Relaxed structures from a DFT study of an adlayer of atomic I on Al-terminated Ni2Al3(10-11)

They can include metastable forms and reference structures, such as a clean host or a free molecule. Learned potentials proposed many of the starting structures, and made any amorphous part.

A slab (Al60INi30), relaxed in rev-vdW-DF2 with the first 50 atoms held:
91
Lattice="11.7163 0 0 -5.5533 10.3166 0 0 0 25" pbc="T T F"
Al 5.361 1.13 6
Al 1.908 3.193 6
Al -1.546 5.256 6
Al 6.716 7.32 6
Al 3.262 9.383 6
Al 2.685 0.572 6.107
Al 8.154 1.882 6.054
Al -0.769 2.635 6.107
Al 4.7 3.946 6.054
Al 7.493 4.698 6.107
Al 1.246 6.009 6.054
Al 4.039 6.762 6.107
Al -2.208 8.072 6.054
Al 0.585 8.825 6.107
Al 6.055 10.136 6.054
Ni 9.837 0.777 7.418
Ni 6.383 2.841 7.418
Ni 2.929 4.904 7.418
Ni -0.524 6.967 7.418
Ni -3.978 9.031 7.418
Ni 7.162 0.221 7.528
Ni 3.708 2.284 7.528
Ni 0.254 4.348 7.528
Ni -3.2 6.411 7.528
Ni 5.063 8.474 7.528
Al 2.598 0.427 8.839
Al -0.856 2.49 8.839
Al 7.407 4.553 8.839
Al 3.953 6.617 8.839
Al 0.499 8.68 8.839
Al 5.391 1.179 8.892
Al 8.184 1.932 8.946
Al 1.937 3.243 8.892
Al 4.73 3.995 8.946
Al -1.517 5.306 8.892
Al 1.276 6.059 8.946
Al 6.746 7.369 8.892
Al -2.178 8.122 8.946
Al 3.292 9.433 8.892
Al 6.085 10.185 8.946
Ni 7.074 0.074 10.257
Ni 3.62 2.138 10.257
Ni 0.166 4.201 10.257
Ni -3.287 6.264 10.257
Ni 4.975 8.328 10.257
Ni 0.945 1.582 10.366
Ni 9.207 3.645 10.366
Ni 5.753 5.708 10.366
Ni 2.299 7.771 10.366
Ni -1.155 9.835 10.366
Al 4.644 3.874 11.64
Al 1.195 5.934 11.64
Al 6.016 10.054 11.644
Al 2.604 0.445 11.71
Al 5.411 1.238 11.733
Al 8.105 1.792 11.65
Al -0.843 2.502 11.707
Al 7.426 4.592 11.726
Al -1.479 5.344 11.738
Al 3.954 6.634 11.715
Al -2.267 7.973 11.672
Al 0.526 8.707 11.725
Al 1.958 3.284 11.778
Al 6.764 7.416 11.773
Al 3.326 9.467 11.775
Ni 0.826 1.386 13.232
Ni 6.43 2.919 13.244
Ni 9.095 3.466 13.188
Ni 5.646 5.524 13.214
Ni -0.5 7.054 13.214
Ni -1.242 9.656 13.15
Ni 9.889 0.86 13.281
Ni 2.975 4.998 13.289
Ni 2.168 7.58 13.261
Ni -3.899 9.104 13.306
Al 2.759 0.65 14.448
Al 5.399 1.084 14.406
Al -0.722 2.759 14.442
Al 4.53 3.644 14.406
Al -1.648 5.307 14.415
Al 1.015 5.698 14.394
Al 4.134 6.901 14.443
Al 5.851 9.769 14.393
Al 8.012 1.658 14.452
Al 1.901 3.171 14.487
Al 7.494 4.687 14.514
Al 6.829 7.245 14.47
Al 3.168 9.405 14.474
Al -2.251 7.943 14.604
Al 0.539 8.8 14.586
I -0.855 8.42 17.018

A slab (Al60INi30), relaxed in rev-vdW-DF2 with the first 50 atoms held:
91
Lattice="11.7163 0 0 -5.5533 10.3166 0 0 0 25" pbc="T T F"
Al 5.361 1.13 6
Al 1.908 3.193 6
Al -1.546 5.256 6
Al 6.716 7.32 6
Al 3.262 9.383 6
Al 2.685 0.572 6.107
Al 8.154 1.882 6.054
Al -0.769 2.635 6.107
Al 4.7 3.946 6.054
Al 7.493 4.698 6.107
Al 1.246 6.009 6.054
Al 4.039 6.762 6.107
Al -2.208 8.072 6.054
Al 0.585 8.825 6.107
Al 6.055 10.136 6.054
Ni 9.837 0.777 7.418
Ni 6.383 2.841 7.418
Ni 2.929 4.904 7.418
Ni -0.524 6.967 7.418
Ni -3.978 9.031 7.418
Ni 7.162 0.221 7.528
Ni 3.708 2.284 7.528
Ni 0.254 4.348 7.528
Ni -3.2 6.411 7.528
Ni 5.063 8.474 7.528
Al 2.598 0.427 8.839
Al -0.856 2.49 8.839
Al 7.407 4.553 8.839
Al 3.953 6.617 8.839
Al 0.499 8.68 8.839
Al 5.391 1.179 8.892
Al 8.184 1.932 8.946
Al 1.937 3.243 8.892
Al 4.73 3.995 8.946
Al -1.517 5.306 8.892
Al 1.276 6.059 8.946
Al 6.746 7.369 8.892
Al -2.178 8.122 8.946
Al 3.292 9.433 8.892
Al 6.085 10.185 8.946
Ni 7.074 0.074 10.257
Ni 3.62 2.138 10.257
Ni 0.166 4.201 10.257
Ni -3.287 6.264 10.257
Ni 4.975 8.328 10.257
Ni 0.945 1.582 10.366
Ni 9.207 3.645 10.366
Ni 5.753 5.708 10.366
Ni 2.299 7.771 10.366
Ni -1.155 9.835 10.366
Al 4.661 3.864 11.644
Al -2.263 8 11.64
Al 6.003 10.06 11.642
Al 2.599 0.444 11.713
Al 8.095 1.782 11.672
Al -0.83 2.515 11.723
Al 7.412 4.571 11.708
Al -1.497 5.364 11.734
Al 1.198 5.918 11.651
Al 3.965 6.628 11.707
Al 0.518 8.718 11.725
Al 3.33 9.47 11.737
Al 5.409 1.226 11.773
Al 1.971 3.276 11.776
Al 6.767 7.411 11.778
Ni 9.863 0.864 13.214
Ni 9.119 3.468 13.151
Ni 5.634 5.512 13.231
Ni -0.478 7.046 13.243
Ni 2.187 7.592 13.19
Ni -1.262 9.65 13.214
Ni 0.814 1.391 13.262
Ni 6.464 2.914 13.306
Ni 2.982 4.987 13.282
Ni -3.932 9.125 13.29
Al 2.782 0.713 14.44
Al 4.498 3.579 14.393
Al 7.568 4.778 14.445
Al -1.509 5.212 14.408
Al 4.088 6.888 14.441
Al -2.377 7.772 14.407
Al 3.16 9.435 14.413
Al 5.823 9.823 14.395
Al 5.478 1.055 14.471
Al 1.815 3.216 14.477
Al 1.103 5.784 14.453
Al 6.711 7.297 14.486
Al 0.586 8.814 14.514
Al 8.114 1.754 14.606
Al -0.813 2.614 14.581
I 9.511 2.231 17.014

A slab (Al60I2Ni30), relaxed in rev-vdW-DF2 with the first 50 atoms held:
92
Lattice="11.7163 0 0 -5.5533 10.3166 0 0 0 25" pbc="T T F"
Al 5.361 1.13 6
Al 1.908 3.193 6
Al -1.546 5.256 6
Al 6.716 7.32 6
Al 3.262 9.383 6
Al 2.685 0.572 6.107
Al 8.154 1.882 6.054
Al -0.769 2.635 6.107
Al 4.7 3.946 6.054
Al 7.493 4.698 6.107
Al 1.246 6.009 6.054
Al 4.039 6.762 6.107
Al -2.208 8.072 6.054
Al 0.585 8.825 6.107
Al 6.055 10.136 6.054
Ni 9.837 0.777 7.418
Ni 6.383 2.841 7.418
Ni 2.929 4.904 7.418
Ni -0.524 6.967 7.418
Ni -3.978 9.031 7.418
Ni 7.162 0.221 7.528
Ni 3.708 2.284 7.528
Ni 0.254 4.348 7.528
Ni -3.2 6.411 7.528
Ni 5.063 8.474 7.528
Al 2.598 0.427 8.839
Al -0.856 2.49 8.839
Al 7.407 4.553 8.839
Al 3.953 6.617 8.839
Al 0.499 8.68 8.839
Al 5.391 1.179 8.892
Al 8.184 1.932 8.946
Al 1.937 3.243 8.892
Al 4.73 3.995 8.946
Al -1.517 5.306 8.892
Al 1.276 6.059 8.946
Al 6.746 7.369 8.892
Al -2.178 8.122 8.946
Al 3.292 9.433 8.892
Al 6.085 10.185 8.946
Ni 7.074 0.074 10.257
Ni 3.62 2.138 10.257
Ni 0.166 4.201 10.257
Ni -3.287 6.264 10.257
Ni 4.975 8.328 10.257
Ni 0.945 1.582 10.366
Ni 9.207 3.645 10.366
Ni 5.753 5.708 10.366
Ni 2.299 7.771 10.366
Ni -1.155 9.835 10.366
Al 4.654 3.874 11.641
Al 1.206 5.934 11.641
Al 6.011 10.063 11.649
Al 2.6 0.441 11.704
Al 5.405 1.248 11.713
Al 8.098 1.78 11.676
Al -0.844 2.498 11.704
Al 7.421 4.599 11.729
Al -1.463 5.35 11.713
Al 3.96 6.628 11.72
Al -2.271 7.974 11.676
Al 0.533 8.714 11.729
Al 1.961 3.283 11.784
Al 6.756 7.422 11.777
Al 3.333 9.467 11.778
Ni 9.088 3.486 13.148
Ni -1.239 9.655 13.148
Ni 0.827 1.385 13.242
Ni 6.451 2.91 13.203
Ni -0.496 7.06 13.203
Ni 9.875 0.884 13.311
Ni 2.985 4.997 13.299
Ni 5.65 5.508 13.266
Ni 2.172 7.585 13.268
Ni -3.902 9.113 13.31
Al 2.795 0.676 14.425
Al 5.487 1.054 14.361
Al -0.727 2.785 14.424
Al 4.537 3.589 14.387
Al -1.676 5.332 14.361
Al 1.008 5.692 14.385
Al 4.15 6.946 14.438
Al 5.823 9.746 14.386
Al 1.9 3.176 14.495
Al 6.866 7.222 14.463
Al 3.107 9.467 14.464
Al 8.069 1.788 14.614
Al 7.472 4.615 14.608
Al -2.249 7.955 14.615
Al 0.523 8.769 14.606
I 7.828 3.222 17.026
I -0.87 8.419 17.026

A slab (Al60I2Ni30), relaxed in rev-vdW-DF2 with the first 50 atoms held:
92
Lattice="11.7163 0 0 -5.5533 10.3166 0 0 0 25" pbc="T T F"
Al 5.361 1.13 6
Al 1.908 3.193 6
Al -1.546 5.256 6
Al 6.716 7.32 6
Al 3.262 9.383 6
Al 2.685 0.572 6.107
Al 8.154 1.882 6.054
Al -0.769 2.635 6.107
Al 4.7 3.946 6.054
Al 7.493 4.698 6.107
Al 1.246 6.009 6.054
Al 4.039 6.762 6.107
Al -2.208 8.072 6.054
Al 0.585 8.825 6.107
Al 6.055 10.136 6.054
Ni 9.837 0.777 7.418
Ni 6.383 2.841 7.418
Ni 2.929 4.904 7.418
Ni -0.524 6.967 7.418
Ni -3.978 9.031 7.418
Ni 7.162 0.221 7.528
Ni 3.708 2.284 7.528
Ni 0.254 4.348 7.528
Ni -3.2 6.411 7.528
Ni 5.063 8.474 7.528
Al 2.598 0.427 8.839
Al -0.856 2.49 8.839
Al 7.407 4.553 8.839
Al 3.953 6.617 8.839
Al 0.499 8.68 8.839
Al 5.391 1.179 8.892
Al 8.184 1.932 8.946
Al 1.937 3.243 8.892
Al 4.73 3.995 8.946
Al -1.517 5.306 8.892
Al 1.276 6.059 8.946
Al 6.746 7.369 8.892
Al -2.178 8.122 8.946
Al 3.292 9.433 8.892
Al 6.085 10.185 8.946
Ni 7.074 0.074 10.257
Ni 3.62 2.138 10.257
Ni 0.166 4.201 10.257
Ni -3.287 6.264 10.257
Ni 4.975 8.328 10.257
Ni 0.945 1.582 10.366
Ni 9.207 3.645 10.366
Ni 5.753 5.708 10.366
Ni 2.299 7.771 10.366
Ni -1.155 9.835 10.366
Al 8.11 1.811 11.643
Al 4.649 3.866 11.648
Al -2.251 7.998 11.645
Al 2.626 0.45 11.723
Al -0.845 2.522 11.716
Al 1.971 3.3 11.709
Al 7.408 4.566 11.709
Al 1.181 5.922 11.673
Al 3.982 6.653 11.729
Al 6.791 7.401 11.747
Al 0.498 8.698 11.713
Al 3.309 9.497 11.742
Al 6 10.033 11.675
Al 5.424 1.217 11.779
Al -1.501 5.354 11.779
Ni 0.854 1.41 13.137
Ni 9.091 3.46 13.229
Ni 2.955 4.995 13.197
Ni 2.216 7.597 13.163
Ni -3.948 9.119 13.225
Ni 9.919 0.854 13.286
Ni 6.436 2.933 13.291
Ni 5.619 5.523 13.251
Ni -0.451 7.057 13.318
Ni -1.288 9.64 13.275
Al 7.963 1.52 14.389
Al 1.86 3.219 14.366
Al 4.494 3.674 14.419
Al 7.581 4.872 14.428
Al 6.559 7.401 14.415
Al -2.452 7.719 14.387
Al 0.702 8.952 14.435
Al 3.41 9.298 14.408
Al 5.297 1.137 14.481
Al -0.732 2.665 14.478
Al -1.459 5.206 14.479
Al 2.65 0.602 14.565
Al 1.187 5.854 14.592
Al 3.972 6.693 14.612
Al 6.024 10.032 14.617
I 1.252 0.249 17.005
I 2.579 6.296 17.02

A slab (Al60I2Ni30), relaxed in rev-vdW-DF2 with the first 50 atoms held:
92
Lattice="11.7163 0 0 -5.5533 10.3166 0 0 0 25" pbc="T T F"
Al 5.361 1.13 6
Al 1.908 3.193 6
Al -1.546 5.256 6
Al 6.716 7.32 6
Al 3.262 9.383 6
Al 2.685 0.572 6.107
Al 8.154 1.882 6.054
Al -0.769 2.635 6.107
Al 4.7 3.946 6.054
Al 7.493 4.698 6.107
Al 1.246 6.009 6.054
Al 4.039 6.762 6.107
Al -2.208 8.072 6.054
Al 0.585 8.825 6.107
Al 6.055 10.136 6.054
Ni 9.837 0.777 7.418
Ni 6.383 2.841 7.418
Ni 2.929 4.904 7.418
Ni -0.524 6.967 7.418
Ni -3.978 9.031 7.418
Ni 7.162 0.221 7.528
Ni 3.708 2.284 7.528
Ni 0.254 4.348 7.528
Ni -3.2 6.411 7.528
Ni 5.063 8.474 7.528
Al 2.598 0.427 8.839
Al -0.856 2.49 8.839
Al 7.407 4.553 8.839
Al 3.953 6.617 8.839
Al 0.499 8.68 8.839
Al 5.391 1.179 8.892
Al 8.184 1.932 8.946
Al 1.937 3.243 8.892
Al 4.73 3.995 8.946
Al -1.517 5.306 8.892
Al 1.276 6.059 8.946
Al 6.746 7.369 8.892
Al -2.178 8.122 8.946
Al 3.292 9.433 8.892
Al 6.085 10.185 8.946
Ni 7.074 0.074 10.257
Ni 3.62 2.138 10.257
Ni 0.166 4.201 10.257
Ni -3.287 6.264 10.257
Ni 4.975 8.328 10.257
Ni 0.945 1.582 10.366
Ni 9.207 3.645 10.366
Ni 5.753 5.708 10.366
Ni 2.299 7.771 10.366
Ni -1.155 9.835 10.366
Al 8.11 1.809 11.645
Al 1.2 5.926 11.648
Al -2.249 8 11.643
Al 2.62 0.451 11.715
Al -0.849 2.525 11.723
Al 1.971 3.3 11.709
Al 4.654 3.847 11.673
Al 7.423 4.561 11.713
Al 3.971 6.659 11.728
Al 6.794 7.415 11.742
Al 0.51 8.688 11.709
Al 3.298 9.488 11.747
Al 5.99 10.039 11.675
Al 5.426 1.216 11.778
Al -1.499 5.353 11.779
Ni 0.837 1.421 13.139
Ni 9.901 0.846 13.224
Ni 2.997 4.97 13.197
Ni 5.639 5.551 13.164
Ni -1.262 9.645 13.228
Ni 6.427 2.948 13.317
Ni 9.098 3.435 13.275
Ni -0.468 7.057 13.29
Ni 2.2 7.565 13.251
Ni -3.949 9.139 13.286
Al 7.958 1.498 14.384
Al 1.95 3.165 14.367
Al 7.55 4.861 14.435
Al 1.105 5.7 14.419
Al 6.571 7.41 14.408
Al -2.436 7.733 14.389
Al 0.697 8.984 14.428
Al 3.408 9.282 14.416
Al 2.693 0.62 14.477
Al 5.276 1.183 14.479
Al -1.508 5.202 14.48
Al -0.727 2.618 14.565
Al 4.591 3.819 14.591
Al 4.012 6.67 14.613
Al 5.977 10.057 14.617
I -0.381 1.22 17.005
I 4.32 5.249 17.019

A slab (Al60I2Ni30), relaxed in rev-vdW-DF2 with the first 50 atoms held:
92
Lattice="11.7163 0 0 -5.5533 10.3166 0 0 0 25" pbc="T T F"
Al 5.361 1.13 6
Al 1.908 3.193 6
Al -1.546 5.256 6
Al 6.716 7.32 6
Al 3.262 9.383 6
Al 2.685 0.572 6.107
Al 8.154 1.882 6.054
Al -0.769 2.635 6.107
Al 4.7 3.946 6.054
Al 7.493 4.698 6.107
Al 1.246 6.009 6.054
Al 4.039 6.762 6.107
Al -2.208 8.072 6.054
Al 0.585 8.825 6.107
Al 6.055 10.136 6.054
Ni 9.837 0.777 7.418
Ni 6.383 2.841 7.418
Ni 2.929 4.904 7.418
Ni -0.524 6.967 7.418
Ni -3.978 9.031 7.418
Ni 7.162 0.221 7.528
Ni 3.708 2.284 7.528
Ni 0.254 4.348 7.528
Ni -3.2 6.411 7.528
Ni 5.063 8.474 7.528
Al 2.598 0.427 8.839
Al -0.856 2.49 8.839
Al 7.407 4.553 8.839
Al 3.953 6.617 8.839
Al 0.499 8.68 8.839
Al 5.391 1.179 8.892
Al 8.184 1.932 8.946
Al 1.937 3.243 8.892
Al 4.73 3.995 8.946
Al -1.517 5.306 8.892
Al 1.276 6.059 8.946
Al 6.746 7.369 8.892
Al -2.178 8.122 8.946
Al 3.292 9.433 8.892
Al 6.085 10.185 8.946
Ni 7.074 0.074 10.257
Ni 3.62 2.138 10.257
Ni 0.166 4.201 10.257
Ni -3.287 6.264 10.257
Ni 4.975 8.328 10.257
Ni 0.945 1.582 10.366
Ni 9.207 3.645 10.366
Ni 5.753 5.708 10.366
Ni 2.299 7.771 10.366
Ni -1.155 9.835 10.366
Al -2.26 7.997 11.648
Al 6 10.073 11.636
Al 2.609 0.465 11.724
Al 8.096 1.788 11.672
Al -0.836 2.524 11.733
Al 4.655 3.842 11.683
Al 7.427 4.58 11.722
Al -1.489 5.361 11.743
Al 1.206 5.92 11.651
Al 3.956 6.625 11.698
Al 6.767 7.435 11.735
Al 0.518 8.707 11.717
Al 3.326 9.469 11.744
Al 5.426 1.221 11.751
Al 1.968 3.284 11.776
Ni 9.866 0.867 13.217
Ni 9.099 3.471 13.193
Ni 5.66 5.535 13.154
Ni 2.178 7.581 13.212
Ni -1.258 9.662 13.198
Ni 0.82 1.4 13.259
Ni 6.447 2.919 13.257
Ni 3.011 4.979 13.305
Ni -0.476 7.051 13.261
Ni -3.927 9.13 13.263
Al 5.393 1.131 14.434
Al -1.596 5.254 14.419
Al 1.07 5.704 14.425
Al 4.11 6.875 14.425
Al 6.75 7.288 14.409
Al -2.354 7.833 14.439
Al 3.188 9.416 14.422
Al 5.842 9.829 14.389
Al 2.742 0.638 14.486
Al 1.935 3.168 14.474
Al 0.6 8.873 14.486
Al 8.081 1.726 14.592
Al -0.782 2.655 14.583
Al 4.642 3.779 14.605
Al 7.464 4.7 14.575
I 9.613 2.169 16.991
I 5.936 4.398 17.002

A slab (Al60I3Ni30), relaxed in rev-vdW-DF2 with the first 50 atoms held:
93
Lattice="11.7163 0 0 -5.5533 10.3166 0 0 0 25" pbc="T T F"
Al 5.361 1.13 6
Al 1.908 3.193 6
Al -1.546 5.256 6
Al 6.716 7.32 6
Al 3.262 9.383 6
Al 2.685 0.572 6.107
Al 8.154 1.882 6.054
Al -0.769 2.635 6.107
Al 4.7 3.946 6.054
Al 7.493 4.698 6.107
Al 1.246 6.009 6.054
Al 4.039 6.762 6.107
Al -2.208 8.072 6.054
Al 0.585 8.825 6.107
Al 6.055 10.136 6.054
Ni 9.837 0.777 7.418
Ni 6.383 2.841 7.418
Ni 2.929 4.904 7.418
Ni -0.524 6.967 7.418
Ni -3.978 9.031 7.418
Ni 7.162 0.221 7.528
Ni 3.708 2.284 7.528
Ni 0.254 4.348 7.528
Ni -3.2 6.411 7.528
Ni 5.063 8.474 7.528
Al 2.598 0.427 8.839
Al -0.856 2.49 8.839
Al 7.407 4.553 8.839
Al 3.953 6.617 8.839
Al 0.499 8.68 8.839
Al 5.391 1.179 8.892
Al 8.184 1.932 8.946
Al 1.937 3.243 8.892
Al 4.73 3.995 8.946
Al -1.517 5.306 8.892
Al 1.276 6.059 8.946
Al 6.746 7.369 8.892
Al -2.178 8.122 8.946
Al 3.292 9.433 8.892
Al 6.085 10.185 8.946
Ni 7.074 0.074 10.257
Ni 3.62 2.138 10.257
Ni 0.166 4.201 10.257
Ni -3.287 6.264 10.257
Ni 4.975 8.328 10.257
Ni 0.945 1.582 10.366
Ni 9.207 3.645 10.366
Ni 5.753 5.708 10.366
Ni 2.299 7.771 10.366
Ni -1.155 9.835 10.366
Al 6.009 10.073 11.64
Al 2.604 0.46 11.719
Al 5.424 1.24 11.723
Al 8.099 1.786 11.676
Al -0.835 2.521 11.732
Al 4.651 3.853 11.683
Al 7.43 4.59 11.726
Al -1.477 5.357 11.72
Al 1.201 5.93 11.651
Al 3.948 6.627 11.702
Al 6.763 7.441 11.741
Al -2.266 7.983 11.677
Al 0.53 8.712 11.727
Al 3.336 9.465 11.749
Al 1.966 3.287 11.78
Ni 9.874 0.867 13.222
Ni 6.448 2.927 13.24
Ni 9.097 3.475 13.183
Ni 5.662 5.542 13.16
Ni -0.496 7.061 13.21
Ni -1.236 9.67 13.151
Ni 0.816 1.399 13.267
Ni 3.006 4.994 13.312
Ni 2.162 7.579 13.262
Ni -3.896 9.128 13.297
Al 5.438 1.113 14.381
Al -1.667 5.316 14.373
Al 1.02 5.693 14.409
Al 4.147 6.919 14.415
Al 6.849 7.256 14.407
Al 3.133 9.445 14.418
Al 5.829 9.782 14.378
Al 2.771 0.656 14.464
Al 1.932 3.175 14.476
Al 8.094 1.745 14.605
Al -0.779 2.695 14.566
Al 4.629 3.759 14.591
Al 7.439 4.665 14.6
Al -2.251 7.954 14.611
Al 0.531 8.803 14.593
I 9.627 2.228 16.982
I 5.905 4.356 16.999
I -0.865 8.436 17.012

A slab (Al60I3Ni30), relaxed in rev-vdW-DF2 with the first 50 atoms held:
93
Lattice="11.7163 0 0 -5.5533 10.3166 0 0 0 25" pbc="T T F"
Al 5.361 1.13 6
Al 1.908 3.193 6
Al -1.546 5.256 6
Al 6.716 7.32 6
Al 3.262 9.383 6
Al 2.685 0.572 6.107
Al 8.154 1.882 6.054
Al -0.769 2.635 6.107
Al 4.7 3.946 6.054
Al 7.493 4.698 6.107
Al 1.246 6.009 6.054
Al 4.039 6.762 6.107
Al -2.208 8.072 6.054
Al 0.585 8.825 6.107
Al 6.055 10.136 6.054
Ni 9.837 0.777 7.418
Ni 6.383 2.841 7.418
Ni 2.929 4.904 7.418
Ni -0.524 6.967 7.418
Ni -3.978 9.031 7.418
Ni 7.162 0.221 7.528
Ni 3.708 2.284 7.528
Ni 0.254 4.348 7.528
Ni -3.2 6.411 7.528
Ni 5.063 8.474 7.528
Al 2.598 0.427 8.839
Al -0.856 2.49 8.839
Al 7.407 4.553 8.839
Al 3.953 6.617 8.839
Al 0.499 8.68 8.839
Al 5.391 1.179 8.892
Al 8.184 1.932 8.946
Al 1.937 3.243 8.892
Al 4.73 3.995 8.946
Al -1.517 5.306 8.892
Al 1.276 6.059 8.946
Al 6.746 7.369 8.892
Al -2.178 8.122 8.946
Al 3.292 9.433 8.892
Al 6.085 10.185 8.946
Ni 7.074 0.074 10.257
Ni 3.62 2.138 10.257
Ni 0.166 4.201 10.257
Ni -3.287 6.264 10.257
Ni 4.975 8.328 10.257
Ni 0.945 1.582 10.366
Ni 9.207 3.645 10.366
Ni 5.753 5.708 10.366
Ni 2.299 7.771 10.366
Ni -1.155 9.835 10.366
Al 1.2 5.946 11.638
Al 2.625 0.46 11.726
Al 5.426 1.234 11.749
Al 8.108 1.803 11.655
Al -0.857 2.495 11.693
Al 1.95 3.317 11.711
Al 4.64 3.858 11.677
Al 7.424 4.574 11.711
Al 3.964 6.67 11.737
Al 6.798 7.418 11.725
Al -2.253 7.979 11.674
Al 0.526 8.712 11.743
Al 6.006 10.032 11.686
Al -1.48 5.341 11.75
Al 3.314 9.481 11.779
Ni 0.854 1.406 13.147
Ni 9.088 3.45 13.223
Ni 2.997 4.99 13.211
Ni 5.647 5.558 13.152
Ni -0.483 7.055 13.226
Ni -3.909 9.115 13.246
Ni -1.259 9.669 13.195
Ni 9.914 0.862 13.307
Ni 6.414 2.952 13.296
Ni 2.181 7.576 13.3
Al 5.233 1.2 14.419
Al 7.938 1.538 14.412
Al -0.665 2.765 14.407
Al 2.026 3.132 14.356
Al -1.607 5.287 14.429
Al 1.054 5.663 14.38
Al 6.707 7.352 14.384
Al 7.513 4.783 14.461
Al 3.339 9.323 14.467
Al 2.631 0.543 14.599
Al 4.612 3.855 14.614
Al 4.061 6.728 14.599
Al -2.286 7.907 14.585
Al 0.586 8.889 14.581
Al 5.997 9.981 14.611
I 1.113 0.286 17.006
I 4.393 5.283 17.013
I -0.768 8.38 16.979

A slab (Al60I3Ni30), relaxed in rev-vdW-DF2 with the first 50 atoms held:
93
Lattice="11.7163 0 0 -5.5533 10.3166 0 0 0 25" pbc="T T F"
Al 5.361 1.13 6
Al 1.908 3.193 6
Al -1.546 5.256 6
Al 6.716 7.32 6
Al 3.262 9.383 6
Al 2.685 0.572 6.107
Al 8.154 1.882 6.054
Al -0.769 2.635 6.107
Al 4.7 3.946 6.054
Al 7.493 4.698 6.107
Al 1.246 6.009 6.054
Al 4.039 6.762 6.107
Al -2.208 8.072 6.054
Al 0.585 8.825 6.107
Al 6.055 10.136 6.054
Ni 9.837 0.777 7.418
Ni 6.383 2.841 7.418
Ni 2.929 4.904 7.418
Ni -0.524 6.967 7.418
Ni -3.978 9.031 7.418
Ni 7.162 0.221 7.528
Ni 3.708 2.284 7.528
Ni 0.254 4.348 7.528
Ni -3.2 6.411 7.528
Ni 5.063 8.474 7.528
Al 2.598 0.427 8.839
Al -0.856 2.49 8.839
Al 7.407 4.553 8.839
Al 3.953 6.617 8.839
Al 0.499 8.68 8.839
Al 5.391 1.179 8.892
Al 8.184 1.932 8.946
Al 1.937 3.243 8.892
Al 4.73 3.995 8.946
Al -1.517 5.306 8.892
Al 1.276 6.059 8.946
Al 6.746 7.369 8.892
Al -2.178 8.122 8.946
Al 3.292 9.433 8.892
Al 6.085 10.185 8.946
Ni 7.074 0.074 10.257
Ni 3.62 2.138 10.257
Ni 0.166 4.201 10.257
Ni -3.287 6.264 10.257
Ni 4.975 8.328 10.257
Ni 0.945 1.582 10.366
Ni 9.207 3.645 10.366
Ni 5.753 5.708 10.366
Ni 2.299 7.771 10.366
Ni -1.155 9.835 10.366
Al 1.203 5.933 11.646
Al 2.606 0.458 11.72
Al 8.092 1.786 11.682
Al -0.834 2.511 11.718
Al 1.96 3.29 11.749
Al 4.643 3.858 11.678
Al 7.418 4.576 11.706
Al -1.478 5.364 11.711
Al 3.96 6.654 11.729
Al 6.783 7.427 11.743
Al -2.256 7.987 11.673
Al 0.538 8.717 11.737
Al 6.009 10.06 11.65
Al 5.415 1.243 11.75
Al 3.329 9.471 11.751
Ni 9.116 3.471 13.142
Ni 9.871 0.864 13.224
Ni 2.987 4.981 13.225
Ni 5.646 5.553 13.155
Ni -0.485 7.064 13.207
Ni -1.235 9.674 13.163
Ni 0.813 1.391 13.26
Ni 6.441 2.946 13.315
Ni 2.178 7.57 13.293
Ni -3.895 9.121 13.297
Al 5.417 1.126 14.427
Al 1.915 3.179 14.43
Al -1.59 5.286 14.366
Al 1.056 5.707 14.411
Al 6.78 7.291 14.419
Al 3.175 9.416 14.425
Al 5.847 9.816 14.412
Al 2.758 0.652 14.469
Al 7.528 4.75 14.463
Al 8.096 1.745 14.608
Al -0.786 2.676 14.556
Al 4.587 3.801 14.589
Al 4.085 6.783 14.567
Al -2.264 7.92 14.592
Al 0.54 8.812 14.606
I 9.544 2.318 16.981
I 4.395 5.329 16.976
I -0.896 8.385 17.007
